Relaxed structures from a DFT study of gaseous SnCl3(NHtBu); name: (tert-butylamido)trichlorotin

They can include metastable forms and fragments. An ion may have rearranged or come apart. Learned potentials proposed many of the starting structures.

The neutral form of SnCl3(NHtBu) (4 C, 3 Cl, 10 H, 1 N and 1 Sn atoms, singlet), relaxed in ωB97X-D3(BJ):
19
pbc="F F F"
Sn -0.847 0.964 -2.099
Cl 0.079 1.02 -4.196
Cl -0.939 3.131 -1.329
Cl -3.027 0.298 -2.304
C 1.205 0.744 0.961
C 0.258 -0.333 0.415
C 0.732 -1.725 0.852
C -1.168 -0.089 0.912
N 0.236 -0.324 -1.063
H 1.24 0.721 2.062
H 0.878 1.748 0.648
H 2.229 0.584 0.586
H 0.777 -1.796 1.95
H 1.74 -1.934 0.457
H 0.049 -2.5 0.473
H -1.213 -0.161 2.009
H -1.864 -0.827 0.485
H -1.522 0.924 0.648
H 1.158 -0.445 -1.467

The cation of SnCl3(NHtBu) (4 C, 3 Cl, 10 H, 1 N and 1 Sn atoms, charge +1, doublet), relaxed in ωB97X-D3(BJ):
19
pbc="F F F"
Sn 2.525 0.51 -0.712
Cl 3.597 2.301 0.138
Cl 3.423 -1.48 -0.171
Cl 1.894 0.734 -2.864
C -1.408 0.854 -0.624
C -0.509 -0.095 0.241
C -1.153 -0.304 1.623
C -0.248 -1.41 -0.49
N 0.713 0.647 0.4
H -0.964 1.03 -1.614
H -1.586 1.814 -0.12
H -2.372 0.338 -0.75
H -0.518 -0.94 2.257
H -1.332 0.654 2.135
H -2.122 -0.805 1.491
H 0.406 -2.068 0.102
H 0.201 -1.246 -1.482
H -1.2 -1.935 -0.65
H 0.654 1.403 1.089

The anion of SnCl3(NHtBu) (4 C, 3 Cl, 10 H, 1 N and 1 Sn atoms, charge -1, doublet), relaxed in ωB97X-D3(BJ):
19
pbc="F F F"
Sn -1.014 0.981 -2.277
Cl 0.869 1.06 -3.974
Cl -0.999 3.118 -1.106
Cl -3.32 0.141 -1.79
C 1.194 0.745 0.872
C 0.211 -0.319 0.347
C 0.729 -1.718 0.726
C -1.165 -0.104 0.983
N 0.098 -0.26 -1.112
H 1.304 0.686 1.97
H 0.842 1.752 0.605
H 2.191 0.601 0.421
H 0.848 -1.822 1.819
H 1.71 -1.907 0.256
H 0.028 -2.488 0.369
H -1.098 -0.207 2.08
H -1.889 -0.837 0.598
H -1.553 0.901 0.759
H 1.012 -0.323 -1.546

The neutral form of SnCl2(NHtBu) (4 C, 2 Cl, 10 H, 1 N and 1 Sn atoms, doublet), relaxed in ωB97X-D3(BJ):
18
pbc="F F F"
Sn -1.195 1.4 1.956
Cl -0.85 0.011 3.807
Cl -3.489 1.868 1.972
C 0.746 0.997 -1.204
C 0.182 -0.148 -0.349
C 1.179 -0.535 0.744
C -0.12 -1.366 -1.237
N -1.087 0.238 0.289
H 0.022 1.301 -1.977
H 1.676 0.693 -1.71
H 0.965 1.876 -0.576
H 2.112 -0.912 0.3
H 0.76 -1.311 1.402
H 1.447 0.336 1.369
H -0.518 -2.193 -0.631
H 0.794 -1.708 -1.747
H -0.866 -1.112 -2.007
H -1.76 0.563 -0.402

The cation of SnCl2(NHtBu) (4 C, 2 Cl, 10 H, 1 N and 1 Sn atoms, charge +1, singlet), relaxed in ωB97X-D3(BJ):
18
pbc="F F F"
Sn -1.377 1.193 1.891
Cl -0.073 1.306 3.694
Cl -3.408 2.076 2.197
C 0.687 0.683 -1.517
C 0.169 -0.203 -0.381
C 1.188 -0.298 0.749
C -0.216 -1.595 -0.894
N -1.072 0.425 0.168
H -0.069 0.791 -2.31
H 1.584 0.232 -1.968
H 0.953 1.686 -1.148
H 2.108 -0.782 0.393
H 0.807 -0.907 1.587
H 1.478 0.701 1.117
H -0.594 -2.228 -0.077
H 0.662 -2.086 -1.338
H -0.991 -1.528 -1.673
H -1.836 0.535 -0.49

The anion of SnCl2(NHtBu) (4 C, 2 Cl, 10 H, 1 N and 1 Sn atoms, charge -1, singlet), relaxed in ωB97X-D3(BJ):
18
pbc="F F F"
Sn -1.23 0.915 2.381
Cl -1.729 -1.545 2.671
Cl -3.522 1.644 1.792
C 0.856 0.858 -1.485
C 0.269 0.086 -0.287
C 1.39 -0.193 0.723
C -0.308 -1.254 -0.784
N -0.754 0.901 0.357
H 0.058 1.103 -2.206
H 1.629 0.272 -2.014
H 1.3 1.806 -1.141
H 2.228 -0.731 0.247
H 1.019 -0.815 1.554
H 1.776 0.753 1.137
H -0.747 -1.808 0.059
H 0.465 -1.879 -1.268
H -1.108 -1.07 -1.523
H -1.591 0.955 -0.213
